Relaxed structures from a DFT study of these cases:
- bis(ethylcyclopentadienyl)ruthenium adsorbed on a full inhibitor layer of CF3COOH (bound by CF3COOH + NH2* → C2O2F3* + NH3; 3.4 per nm²) on amorphous Si3N4 with 4.3 NH2 and 4.3 NH per nm²
- the reaction N-H* + Ru(EtCp)2 → N-Ru(EtCp)* + EtCpH (Ru(EtCp)2 = bis(ethylcyclopentadienyl)ruthenium) at a full inhibitor layer of CF3COOH (bound by CF3COOH + NH2* → C2O2F3* + NH3; 3.4 per nm²) on amorphous Si3N4 with 4.3 NH2 and 4.3 NH per nm²
- the reaction [C2F3O2]* + Ru(EtCp)2 → EtCp* + [C2F3O2]Ru(EtCp) (Ru(EtCp)2 = bis(ethylcyclopentadienyl)ruthenium) at a full inhibitor layer of CF3COOH (bound by CF3COOH + NH2* → C2O2F3* + NH3; 3.4 per nm²) on amorphous Si3N4 with 4.3 NH2 and 4.3 NH per nm²
- bis(ethylcyclopentadienyl)ruthenium adsorbed on a full inhibitor layer of CF3COOH (bound by CF3COOH + NH2* → C2O2F3* + NH3; 3.4 per nm²), less one molecule per cell, on amorphous Si3N4 with 4.3 NH2 and 4.3 NH per nm²
- the reaction N-H* + Ru(EtCp)2 → N-Ru(EtCp)* + EtCpH (Ru(EtCp)2 = bis(ethylcyclopentadienyl)ruthenium) at a full inhibitor layer of CF3COOH (bound by CF3COOH + NH2* → C2O2F3* + NH3; 3.4 per nm²), less one molecule per cell, on amorphous Si3N4 with 4.3 NH2 and 4.3 NH per nm²
- the reaction [C2F3O2]* + Ru(EtCp)2 → EtCp* + [C2F3O2]Ru(EtCp) (Ru(EtCp)2 = bis(ethylcyclopentadienyl)ruthenium) at a full inhibitor layer of CF3COOH (bound by CF3COOH + NH2* → C2O2F3* + NH3; 3.4 per nm²), less one molecule per cell, on amorphous Si3N4 with 4.3 NH2 and 4.3 NH per nm²

They can include metastable forms and reference structures, such as a clean host or a free molecule. Learned potentials proposed many of the starting structures, and made any amorphous part.

A slab (C22F12H38N42O8RuSi31), relaxed in r2SCAN+rVV10 with the first 39 atoms held:
154
Lattice="10.7284 0 0 0.5929 10.8538 0 0 0 30" pbc="T T F"
H 2.188 4.547 6
H 5.754 2.33 6.18
H 10.494 4.261 6.169
H 3.997 7.335 6.398
H 6.981 8.052 6.418
H 3.483 2.948 6.589
H 6.258 10.457 6.727
H 5.228 4.859 6.786
Si 1.007 4.577 6.898
H 1.956 8.568 7.009
H 10.335 1.802 7.178
N 3.734 6.919 7.282
Si 5.192 1.868 7.478
N 3.711 2.662 7.536
N 8.811 6.255 7.483
H 2.967 10.382 7.474
N 5.474 0.144 7.553
H 8.732 0.884 7.606
H 11.187 8.916 7.608
N 0.959 6.191 7.706
Si 7.428 7.49 7.714
N 8.138 0.096 7.828
Si 4.791 5.75 7.882
Si 2.231 7.385 7.867
N 10.335 8.554 8.019
N 1.193 3.546 8.275
Si 10.277 6.88 8.401
N 3.258 10.443 8.433
Si 10.619 2.415 8.501
N 6.178 6.616 8.522
Si 6.697 0.455 8.707
N 6.376 2.136 8.839
Si 2.889 3.427 8.774
Si 9.291 9.658 8.783
Si 8.696 4.95 8.914
N 7.897 8.588 8.904
N 9.094 3.269 8.985
N 3.942 4.813 9.137
N 2.371 7.853 9.543
Si 2.262 0.797 9.611
N 0.542 1.144 9.565
Si 3.48 9.262 9.636
Si 7.488 3.034 9.843
N 9.798 5.962 9.79
N 7.273 4.742 9.891
N 3.09 2.263 9.985
N 4.977 8.641 10.026
Si 6.636 8.917 10.037
Si 6.421 6.201 10.214
N 7.111 10.528 10.34
N 9.649 10.521 10.308
Si 3.938 5.094 10.83
N 3.41 10.565 10.806
Si 10.524 0.266 10.9
Si 1.962 7.078 11.107
N 7.051 7.584 11.078
N 5.01 6.297 11.241
N 2.306 5.345 11.273
N 7.741 2.469 11.481
Si 10.027 5.756 11.459
Si 8.437 10.309 11.502
Si 3.674 2.455 11.597
N 4.663 3.801 11.648
Si 4.692 7.95 11.641
N 0.96 9.684 11.619
N 10.518 4.111 11.81
N 11.109 7.055 11.752
N 3.028 8 12.148
N 4.746 1.257 12.154
N 10.472 1.37 12.268
Si 9.403 2.783 12.323
Si 1.439 4.22 12.279
Si 4.368 10.709 12.253
Si 10.641 8.569 12.444
N 8.961 8.84 12.355
Si 6.439 1.684 12.488
N 2.215 2.694 12.524
N 8.727 6.018 12.538
Si 7.938 7.49 12.503
H 4.868 4.114 12.596
N 5.273 9.292 12.595
N 7.399 0.349 12.882
Si 2.131 9.365 12.862
Si 1.278 1.388 13.162
H 8.556 5.301 13.246
N 2.931 10.846 13.308
H 5.548 9.197 13.563
H 7.869 10.651 13.72
O 6.229 2.564 13.946
N 8.989 3.325 13.878
O 1.366 4.859 13.871
O 7.002 7.646 13.891
N 0.856 8.811 13.881
O 3.595 5.084 14.189
H 8.228 2.964 14.428
H 9.747 3.619 14.48
C 2.459 5.104 14.575
O 0.764 1.738 14.725
H 0.938 8.182 14.666
C 6.71 6.834 14.906
O 5.4 0.73 14.991
C 5.769 1.872 14.995
O 7.134 5.737 15.108
F 4.499 7.649 15.1
C 1.578 2.01 15.738
O 2.712 2.392 15.677
C 5.657 7.54 15.799
H 10.013 9.444 15.887
C 2.091 5.498 16.023
F 1.79 6.814 16.051
F 6.044 8.778 16.108
F 5.285 3.869 16.216
H 9.757 6.766 16.199
C 5.879 2.689 16.3
F 7.197 2.89 16.542
F 1.012 4.828 16.458
C 9.432 8.942 16.648
C 9.296 7.526 16.814
F 3.089 5.285 16.86
F 5.409 6.864 16.905
C 0.848 1.728 17.066
F 10.352 2.27 17.071
F 0.716 0.401 17.202
H 9.176 4.656 17.179
F 5.374 2.012 17.32
C 8.67 9.576 17.677
H 8.567 10.641 17.821
C 8.453 7.275 17.95
H 7.076 5.653 18.024
F 1.529 2.2 18.103
H 2.333 8.877 18.066
C 9.038 4.831 18.248
C 8.026 5.942 18.485
C 8.067 8.554 18.471
Ru 10.223 8.357 18.608
H 8.697 3.893 18.687
H 10.009 5.088 18.674
H 1.645 6.371 18.807
C 1.653 8.612 18.861
C 1.287 7.287 19.249
H 7.42 8.709 19.322
H 7.828 6.05 19.556
C 0.967 9.524 19.721
H 1.036 10.599 19.68
C 11.102 7.386 20.341
C 10.896 8.772 20.641
H 8.865 10.673 20.574
H 10.64 6.56 20.861
H 9.658 0.583 21.351
C 9.468 10.689 21.484
C 10.058 9.311 21.757
H 9.256 8.597 21.966
H 8.246 0.16 22.313
H 10.671 9.353 22.666

A slab (C22F12H38N42O8RuSi31), relaxed in r2SCAN+rVV10 with the first 39 atoms held:
154
Lattice="10.7284 0 0 0.5929 10.8538 0 0 0 30" pbc="T T F"
H 2.188 4.547 6
H 5.754 2.33 6.18
H 10.494 4.261 6.169
H 3.997 7.335 6.398
H 6.981 8.052 6.418
H 3.483 2.948 6.589
H 6.258 10.457 6.727
H 5.228 4.859 6.786
Si 1.007 4.577 6.898
H 1.956 8.568 7.009
H 10.335 1.802 7.178
N 3.734 6.919 7.282
Si 5.192 1.868 7.478
N 3.711 2.662 7.536
N 8.811 6.255 7.483
H 2.967 10.382 7.474
N 5.474 0.144 7.553
H 8.732 0.884 7.606
H 11.187 8.916 7.608
N 0.959 6.191 7.706
Si 7.428 7.49 7.714
N 8.138 0.096 7.828
Si 4.791 5.75 7.882
Si 2.231 7.385 7.867
N 10.335 8.554 8.019
N 1.193 3.546 8.275
Si 10.277 6.88 8.401
N 3.258 10.443 8.433
Si 10.619 2.415 8.501
N 6.178 6.616 8.522
Si 6.697 0.455 8.707
N 6.376 2.136 8.839
Si 2.889 3.427 8.774
Si 9.291 9.658 8.783
Si 8.696 4.95 8.914
N 7.897 8.588 8.904
N 9.094 3.269 8.985
N 3.942 4.813 9.137
N 2.371 7.853 9.543
Si 2.264 0.798 9.614
N 0.545 1.148 9.569
Si 3.476 9.264 9.641
Si 7.49 3.033 9.838
N 9.803 5.957 9.785
N 7.27 4.741 9.885
N 3.092 2.263 9.988
N 4.975 8.648 10.042
Si 6.634 8.917 10.036
Si 6.415 6.197 10.214
N 7.106 10.529 10.341
N 9.648 10.538 10.305
Si 3.933 5.088 10.828
N 3.414 10.566 10.811
Si 10.529 0.266 10.902
Si 1.954 7.076 11.104
N 7.033 7.585 11.083
N 5.002 6.292 11.234
N 2.297 5.339 11.258
N 7.75 2.464 11.47
Si 10.028 5.751 11.451
Si 8.436 10.327 11.497
Si 3.672 2.448 11.604
N 4.664 3.793 11.64
Si 4.684 7.94 11.648
N 0.964 9.676 11.602
N 10.519 4.109 11.817
N 11.101 7.056 11.752
N 4.744 1.249 12.175
N 3.018 7.993 12.152
N 10.478 1.362 12.28
Si 9.41 2.776 12.32
Si 1.442 4.219 12.28
N 8.958 8.851 12.327
Si 4.367 10.697 12.266
Si 10.634 8.576 12.436
Si 6.439 1.701 12.481
N 2.216 2.694 12.534
N 8.698 5.999 12.49
Si 7.949 7.494 12.482
H 4.876 4.114 12.583
N 5.26 9.266 12.639
N 7.401 0.369 12.886
Si 2.121 9.364 12.864
Si 1.283 1.387 13.188
H 8.569 5.298 13.221
N 2.929 10.839 13.317
H 5.397 9.112 13.633
H 7.852 10.671 13.72
O 1.388 4.927 13.847
O 6.234 2.65 13.889
N 8.994 3.331 13.879
O 7.064 7.592 13.934
N 0.832 8.837 13.871
O 3.613 5.281 14.005
H 9.769 3.667 14.437
C 2.488 5.384 14.415
H 8.36 2.826 14.477
O 0.776 1.805 14.735
H 0.83 8.265 14.698
C 5.81 2.049 15.004
O 5.51 0.894 15.125
C 7.736 7.715 15.073
O 8.925 7.632 15.211
O 2.747 2.46 15.641
C 1.565 2.285 15.693
C 2.227 6.125 15.744
F 2.955 7.246 15.761
F 5.362 4.213 15.928
F 0.942 6.458 15.915
F 5.541 8.179 15.918
C 5.882 3.02 16.205
C 6.817 8.017 16.28
H 3.563 10.005 16.32
F 7.194 3.198 16.495
F 10.747 3.845 16.518
F 2.602 5.353 16.765
H 1.131 8.915 16.806
C 0.694 2.726 16.895
F 7.23 9.137 16.878
F 10.518 1.809 17.226
F 6.891 7.012 17.155
C 2.946 10.172 17.19
F 5.287 2.514 17.269
C 1.664 9.597 17.448
H 9.778 8.455 17.792
F 1.429 3.03 17.949
H 4.482 6.656 17.966
C 2.676 0.172 18.289
H 3.574 0.762 18.388
C 1.181 10.089 18.702
C 4.173 7.116 18.889
C 9.965 8.477 18.867
Ru 3.043 8.989 19.031
H 9.885 10.622 19.021
H 10.639 7.651 19.101
C 1.59 0.119 19.218
H 2.166 6.197 19.262
C 10.567 9.809 19.301
H 9.012 8.299 19.369
H 5.896 8.453 19.4
C 2.945 6.876 19.576
C 4.922 8.062 19.65
H 1.524 0.67 20.144
H 10.648 9.847 20.392
C 2.925 7.668 20.768
C 4.156 8.401 20.806
H 0.888 7.491 21.323
H 4.455 9.094 21.577
C 1.853 7.653 21.812
H 1.691 9.8 22.035
H 2.01 6.784 22.464
C 1.798 8.915 22.664
H 2.709 9.035 23.254
H 0.959 8.88 23.359

A slab (C22F12H38N42O8RuSi31), relaxed in r2SCAN+rVV10 with the first 39 atoms held:
154
Lattice="10.7284 0 0 0.5929 10.8538 0 0 0 30" pbc="T T F"
H 2.188 4.547 6
H 5.754 2.33 6.18
H 10.494 4.261 6.169
H 3.997 7.335 6.398
H 6.981 8.052 6.417
H 3.483 2.948 6.589
H 6.258 10.457 6.727
H 5.228 4.859 6.786
Si 1.007 4.577 6.898
H 1.956 8.568 7.009
H 10.335 1.802 7.178
N 3.734 6.919 7.282
Si 5.192 1.868 7.478
N 3.711 2.662 7.536
N 8.811 6.255 7.483
H 2.967 10.382 7.474
N 5.474 0.144 7.553
H 8.732 0.884 7.606
H 11.187 8.916 7.608
N 0.959 6.191 7.706
Si 7.428 7.49 7.714
N 8.138 0.096 7.828
Si 4.791 5.75 7.882
Si 2.231 7.385 7.867
N 10.335 8.554 8.019
N 1.193 3.546 8.275
Si 10.277 6.88 8.401
N 3.258 10.443 8.433
Si 10.619 2.415 8.501
N 6.178 6.616 8.522
Si 6.697 0.455 8.707
N 6.376 2.136 8.839
Si 2.889 3.427 8.774
Si 9.291 9.658 8.783
Si 8.696 4.95 8.914
N 7.897 8.588 8.904
N 9.094 3.269 8.985
N 3.942 4.813 9.137
N 2.371 7.853 9.543
Si 2.262 0.797 9.612
N 0.543 1.144 9.562
Si 3.48 9.263 9.637
Si 7.488 3.033 9.84
N 9.801 5.96 9.788
N 7.272 4.742 9.89
N 3.084 2.266 9.991
N 4.977 8.643 10.032
Si 6.636 8.917 10.037
Si 6.42 6.201 10.214
N 7.109 10.529 10.34
N 9.648 10.525 10.307
Si 3.937 5.093 10.829
N 3.413 10.565 10.806
Si 10.525 0.266 10.896
Si 1.962 7.078 11.108
N 7.047 7.584 11.079
N 5.008 6.296 11.24
N 2.306 5.345 11.274
N 7.743 2.461 11.472
Si 10.032 5.755 11.454
Si 8.435 10.317 11.502
Si 3.67 2.454 11.604
N 4.662 3.798 11.646
Si 4.69 7.948 11.645
N 0.964 9.681 11.606
N 10.524 4.112 11.813
N 11.109 7.057 11.751
N 4.744 1.255 12.161
N 3.025 7.999 12.154
N 10.474 1.368 12.265
Si 9.406 2.781 12.315
Si 1.443 4.223 12.286
N 8.959 8.845 12.348
Si 4.368 10.707 12.257
Si 10.639 8.575 12.434
Si 6.439 1.689 12.483
N 2.216 2.696 12.544
N 8.727 6.015 12.523
Si 7.944 7.49 12.495
H 4.869 4.114 12.592
N 5.27 9.287 12.608
N 7.398 0.355 12.886
Si 2.127 9.369 12.861
Si 1.275 1.388 13.175
H 8.569 5.308 13.244
N 2.928 10.848 13.309
H 5.497 9.17 13.587
H 7.862 10.655 13.722
O 6.234 2.592 13.926
N 8.981 3.34 13.859
O 1.378 4.883 13.873
O 7.016 7.619 13.892
N 0.839 8.833 13.873
O 3.611 5.125 14.142
H 8.281 2.918 14.445
H 9.727 3.706 14.433
C 2.48 5.174 14.544
O 0.712 1.749 14.721
H 0.905 8.237 14.683
O 5.406 0.79 15.027
C 5.776 1.931 14.995
C 6.931 6.889 15.003
F 4.699 7.633 15.187
O 7.553 5.912 15.291
C 1.397 2.225 15.75
O 2.549 2.552 15.773
F 2.058 7.034 15.915
C 5.843 7.522 15.899
C 2.152 5.687 15.964
H 10.223 9.881 15.951
F 5.373 4.005 16.108
C 5.889 2.793 16.27
F 6.207 8.753 16.269
H 2.02 10.14 16.346
H 3.748 10.572 16.304
F 0.982 5.223 16.411
H 9.944 7.237 16.474
F 7.206 2.929 16.555
F 10.113 3.107 16.653
H 3.244 8.933 16.706
F 3.101 5.375 16.829
C 9.674 9.449 16.775
C 2.99 9.985 16.826
C 0.451 2.351 16.97
F 5.597 6.795 16.974
C 9.524 8.05 17.048
F 10.72 1.152 17.332
F 5.302 2.197 17.296
H 8.981 5.21 17.408
C 8.96 10.168 17.783
H 8.288 0.387 17.864
F 1.074 2.904 18.003
C 8.721 7.898 18.23
C 2.927 10.354 18.301
H 2.148 0.569 18.422
C 9.107 5.409 18.472
H 2.307 7.453 18.561
H 10.17 5.568 18.663
H 7.236 6.438 18.658
Ru 10.533 8.988 18.741
C 8.375 9.216 18.671
H 3.914 10.177 18.748
C 8.29 6.622 18.89
H 8.788 4.517 19.013
C 1.921 9.591 19.108
C 1.783 8.167 19.179
H 7.781 9.446 19.543
H 8.338 6.761 19.974
C 1.063 10.145 20.107
C 0.874 7.849 20.236
H 0.343 0.347 20.299
H 0.572 6.858 20.54
C 11.153 9.077 20.81
H 10.447 9.18 21.621

A slab (C8F12H20N42O8Si31), relaxed in r2SCAN+rVV10 with the first 39 atoms held:
121
Lattice="10.7284 0 0 0.5929 10.8538 0 0 0 25" pbc="T T F"
H 2.188 4.547 6
H 5.754 2.33 6.18
H 10.494 4.261 6.169
H 3.997 7.335 6.398
H 6.981 8.052 6.418
H 3.483 2.948 6.589
H 6.258 10.457 6.727
H 5.228 4.859 6.786
Si 1.007 4.577 6.898
H 1.956 8.568 7.009
H 10.335 1.802 7.179
N 3.734 6.919 7.282
Si 5.192 1.868 7.478
N 3.711 2.662 7.536
N 8.811 6.255 7.483
H 2.967 10.382 7.474
N 5.474 0.144 7.553
H 8.732 0.884 7.606
H 11.187 8.916 7.608
N 0.959 6.191 7.706
Si 7.428 7.49 7.714
N 8.138 0.096 7.828
Si 4.791 5.75 7.882
Si 2.231 7.385 7.867
N 10.335 8.554 8.019
N 1.193 3.546 8.275
Si 10.277 6.88 8.401
N 3.258 10.443 8.433
Si 10.619 2.415 8.501
N 6.178 6.616 8.522
Si 6.697 0.455 8.707
N 6.376 2.136 8.839
Si 2.889 3.427 8.774
Si 9.291 9.658 8.783
Si 8.696 4.95 8.914
N 7.897 8.588 8.904
N 9.094 3.269 8.985
N 3.942 4.813 9.137
N 2.371 7.853 9.543
Si 2.262 0.798 9.612
N 0.542 1.145 9.565
Si 3.478 9.263 9.639
Si 7.489 3.033 9.843
N 9.801 5.959 9.788
N 7.272 4.742 9.89
N 3.089 2.265 9.989
N 4.976 8.644 10.033
Si 6.635 8.917 10.034
Si 6.418 6.2 10.213
N 7.109 10.529 10.339
N 9.649 10.524 10.309
Si 3.937 5.093 10.83
N 3.411 10.566 10.808
Si 10.525 0.269 10.901
Si 1.962 7.077 11.107
N 7.045 7.584 11.077
N 5.008 6.296 11.239
N 2.306 5.345 11.274
N 7.744 2.469 11.48
Si 10.032 5.753 11.455
Si 8.435 10.312 11.501
Si 3.672 2.453 11.603
Si 4.691 7.947 11.643
N 0.96 9.684 11.612
N 4.66 3.8 11.652
N 11.108 7.057 11.748
N 10.526 4.112 11.816
N 3.025 8 12.15
N 4.745 1.253 12.159
N 10.477 1.37 12.273
Si 9.405 2.782 12.327
Si 1.445 4.225 12.29
Si 4.368 10.704 12.258
Si 10.638 8.572 12.436
N 8.956 8.84 12.352
Si 6.44 1.687 12.486
N 2.218 2.698 12.537
N 8.727 6.014 12.525
Si 7.936 7.486 12.496
H 4.87 4.116 12.597
N 5.268 9.282 12.613
N 7.399 0.353 12.881
Si 2.125 9.366 12.861
Si 1.28 1.39 13.174
H 8.569 5.307 13.246
N 2.929 10.844 13.311
H 5.481 9.163 13.595
H 7.852 10.653 13.715
O 6.228 2.58 13.933
N 8.987 3.321 13.878
O 1.381 4.876 13.88
O 7.006 7.615 13.9
N 0.844 8.816 13.875
O 3.596 5.243 14.169
H 8.195 2.999 14.406
H 9.734 3.599 14.499
C 2.463 5.199 14.567
O 0.769 1.751 14.739
H 0.918 8.193 14.663
C 6.859 6.797 14.944
O 5.443 0.752 15.022
C 5.783 1.903 15
O 7.335 5.713 15.097
F 4.769 7.81 15.446
O 2.733 2.419 15.645
C 1.588 2.077 15.733
C 2.1 5.594 16.02
C 5.959 7.485 15.997
F 5.268 3.939 16.127
F 1.785 6.91 16.053
C 5.868 2.765 16.277
F 6.536 8.621 16.412
F 7.177 2.984 16.535
F 1.033 4.918 16.466
F 3.111 5.397 16.843
F 10.369 2.507 17.036
F 5.747 6.702 17.037
C 0.854 1.94 17.087
F 5.341 2.129 17.31
F 0.693 0.638 17.367
F 1.552 2.504 18.062

A slab (C8F12H20N42O8Si31), relaxed in r2SCAN+rVV10 with the first 39 atoms held:
121
Lattice="10.7284 0 0 0.5929 10.8538 0 0 0 25" pbc="T T F"
H 2.188 4.547 6
H 5.754 2.33 6.18
H 10.494 4.261 6.169
H 3.997 7.335 6.398
H 6.981 8.052 6.418
H 3.483 2.948 6.589
H 6.258 10.457 6.727
H 5.228 4.859 6.786
Si 1.007 4.577 6.898
H 1.956 8.568 7.009
H 10.335 1.802 7.179
N 3.734 6.919 7.282
Si 5.192 1.868 7.478
N 3.711 2.662 7.536
N 8.811 6.255 7.483
H 2.967 10.382 7.474
N 5.474 0.144 7.553
H 8.732 0.884 7.606
H 11.187 8.916 7.608
N 0.959 6.191 7.706
Si 7.428 7.49 7.714
N 8.138 0.096 7.828
Si 4.791 5.75 7.882
Si 2.231 7.385 7.867
N 10.335 8.554 8.019
N 1.193 3.546 8.275
Si 10.277 6.88 8.401
N 3.258 10.443 8.433
Si 10.619 2.415 8.501
N 6.178 6.616 8.522
Si 6.697 0.455 8.707
N 6.376 2.136 8.839
Si 2.889 3.427 8.774
Si 9.291 9.658 8.783
Si 8.696 4.95 8.914
N 7.897 8.588 8.904
N 9.094 3.269 8.985
N 3.942 4.813 9.137
N 2.371 7.853 9.543
Si 2.26 0.797 9.613
N 0.539 1.139 9.563
Si 3.478 9.264 9.64
Si 7.495 3.032 9.833
N 9.802 5.958 9.785
N 7.27 4.74 9.884
N 3.087 2.263 9.989
N 4.976 8.648 10.04
Si 6.636 8.918 10.036
Si 6.418 6.197 10.213
N 7.105 10.53 10.346
N 9.643 10.516 10.316
Si 3.933 5.092 10.828
N 3.409 10.566 10.81
Si 10.525 0.257 10.899
Si 1.955 7.079 11.11
N 7.044 7.584 11.076
N 5.006 6.294 11.235
N 2.3 5.344 11.271
N 7.765 2.457 11.457
Si 10.028 5.752 11.451
Si 8.428 10.323 11.516
Si 3.669 2.451 11.605
N 4.661 3.795 11.634
Si 4.689 7.942 11.647
N 0.959 9.673 11.617
N 10.523 4.113 11.816
N 11.099 7.056 11.755
N 4.744 1.256 12.182
N 3.023 7.994 12.154
N 10.479 1.359 12.267
Si 9.419 2.775 12.314
Si 1.443 4.224 12.291
Si 4.368 10.702 12.262
N 8.948 8.849 12.374
Si 6.442 1.719 12.471
N 2.213 2.693 12.535
N 8.701 5.996 12.495
Si 7.935 7.483 12.491
Si 10.631 8.571 12.452
H 4.889 4.112 12.574
N 5.266 9.276 12.627
N 7.39 0.382 12.898
Si 2.123 9.36 12.868
Si 1.279 1.383 13.176
H 8.58 5.308 13.237
N 2.931 10.838 13.315
H 5.433 9.134 13.616
H 7.825 10.687 13.732
O 6.272 2.756 13.81
N 9.034 3.301 13.893
O 1.381 4.872 13.882
O 6.962 7.525 13.875
N 0.844 8.817 13.884
O 3.612 5.147 14.113
H 9.816 3.689 14.407
H 8.504 2.718 14.521
C 2.491 5.158 14.544
O 0.752 1.726 14.737
H 0.893 8.217 14.693
C 5.894 2.258 14.986
C 7.44 7.372 15.11
O 5.553 1.13 15.208
O 8.561 7.086 15.415
C 1.532 2.122 15.737
O 2.663 2.51 15.663
F 5.977 4.553 15.698
F 5.138 7.295 15.759
C 2.199 5.592 16
F 2.053 6.937 16.026
C 6.095 3.291 16.12
C 6.345 7.728 16.139
F 6.287 9.075 16.21
F 1.07 5.052 16.468
F 7.36 3.129 16.573
F 3.2 5.272 16.801
F 10.29 2.625 16.969
C 0.758 2.024 17.072
F 5.262 3.083 17.12
F 6.625 7.246 17.336
F 0.549 0.734 17.371
F 1.438 2.588 18.057

A slab (C22F12H38N42O8RuSi31), relaxed in r2SCAN+rVV10 with the first 39 atoms held:
154
Lattice="10.7284 0 0 0.5929 10.8538 0 0 0 30" pbc="T T F"
H 2.188 4.547 6
H 5.754 2.33 6.18
H 10.494 4.261 6.169
H 3.997 7.335 6.398
H 6.981 8.052 6.417
H 3.483 2.948 6.589
H 6.258 10.457 6.727
H 5.228 4.859 6.786
Si 1.007 4.577 6.898
H 1.956 8.568 7.009
H 10.335 1.802 7.178
N 3.734 6.919 7.282
Si 5.192 1.868 7.478
N 3.711 2.662 7.536
N 8.811 6.255 7.483
H 2.967 10.382 7.474
N 5.474 0.144 7.553
H 8.732 0.884 7.606
H 11.187 8.916 7.608
N 0.959 6.191 7.706
Si 7.428 7.49 7.714
N 8.138 0.096 7.828
Si 4.791 5.75 7.882
Si 2.231 7.385 7.867
N 10.335 8.554 8.019
N 1.193 3.546 8.275
Si 10.277 6.88 8.401
N 3.258 10.443 8.433
Si 10.619 2.415 8.501
N 6.178 6.616 8.522
Si 6.697 0.455 8.707
N 6.376 2.136 8.839
Si 2.889 3.427 8.774
Si 9.291 9.658 8.783
Si 8.696 4.95 8.914
N 7.897 8.588 8.904
N 9.094 3.269 8.985
N 3.942 4.813 9.137
N 2.371 7.853 9.543
Si 2.26 0.799 9.613
N 0.542 1.159 9.583
Si 3.476 9.261 9.631
N 9.807 5.947 9.795
Si 7.513 3.023 9.855
N 7.275 4.737 9.895
N 3.07 2.272 10.001
N 4.972 8.637 10.027
Si 6.629 8.911 10.025
Si 6.415 6.189 10.214
N 7.09 10.525 10.321
N 9.64 10.572 10.311
Si 3.913 5.097 10.821
N 3.43 10.563 10.791
Si 10.532 0.282 10.918
Si 1.941 7.076 11.103
N 7.031 7.583 11.078
N 4.999 6.289 11.233
N 2.28 5.34 11.271
N 7.784 2.452 11.483
Si 10.019 5.739 11.473
N 0.978 9.666 11.549
Si 8.409 10.363 11.48
Si 3.655 2.463 11.614
N 4.648 3.804 11.619
Si 4.68 7.936 11.631
N 11.085 7.063 11.752
N 10.499 4.115 11.917
N 3.017 7.985 12.148
N 4.747 1.265 12.152
Si 4.394 10.699 12.226
Si 1.435 4.244 12.348
N 8.948 8.886 12.315
N 10.521 1.323 12.356
Si 6.437 1.757 12.445
Si 10.629 8.598 12.403
Si 9.451 2.731 12.524
H 4.901 4.146 12.54
N 8.697 6.039 12.527
Si 7.936 7.533 12.482
N 2.227 2.72 12.597
N 5.274 9.263 12.612
Si 2.132 9.373 12.823
N 7.316 0.376 12.873
Si 1.337 1.372 13.243
H 8.443 5.342 13.215
N 2.974 10.817 13.274
H 5.342 9.107 13.613
H 7.639 10.606 13.62
O 6.271 2.87 13.713
N 0.823 8.899 13.834
O 1.414 5.05 13.869
O 7.048 7.643 13.94
O 3.649 5.251 14.078
N 9.186 3.009 14.175
H 9.407 3.984 14.355
C 2.52 5.463 14.442
H 9.667 10.614 14.383
H 0.804 8.361 14.682
C 5.474 2.772 14.756
O 1.122 1.614 14.883
O 4.714 1.878 15.016
F 6.241 5.005 15.116
C 7.69 7.906 15.073
O 8.877 7.899 15.241
C 8.84 0.049 15.39
H 6.708 0.773 15.37
F 2.975 7.515 15.509
C 5.729 3.934 15.738
C 2.276 6.376 15.677
C 1.949 2.056 15.824
F 0.982 6.708 15.816
F 5.926 9.319 15.785
C 7.631 0.602 15.894
O 2.236 3.199 16.02
H 10.91 4.091 16.025
H 8.371 5.307 15.954
Ru 9.161 2.035 16.087
C 6.696 8.286 16.197
F 3.174 10.619 16.261
F 4.653 4.287 16.412
H 0.638 10.474 16.393
C 9.77 0.003 16.474
F 5.883 7.275 16.505
F 6.63 3.503 16.638
C 10.026 4.03 16.643
C 2.444 0.968 16.821
C 9.094 5.211 16.77
F 2.67 5.822 16.812
H 9.671 6.141 16.759
C 7.821 0.875 17.293
F 7.347 8.658 17.291
F 3.589 1.316 17.389
C 9.12 0.426 17.673
F 1.536 0.85 17.818
C 9.947 3.282 17.82
H 7.075 1.286 17.957
C 8.447 5.001 18.099
H 10.752 2.677 18.217
H 7.671 5.648 18.487
H 0.868 9.462 18.638
C 8.927 3.898 18.7
C 9.637 0.246 19.067
H 9.964 8.941 19.055
H 10.432 0.955 19.306
C 10.741 9.674 19.281
H 8.825 0.449 19.766
H 8.044 2.403 19.912
C 8.548 3.367 20.042
H 6.707 4.472 20.341
H 11.056 9.532 20.315
H 9.46 3.136 20.605
C 7.653 4.292 20.854
H 8.133 5.258 21.018
H 7.426 3.855 21.827
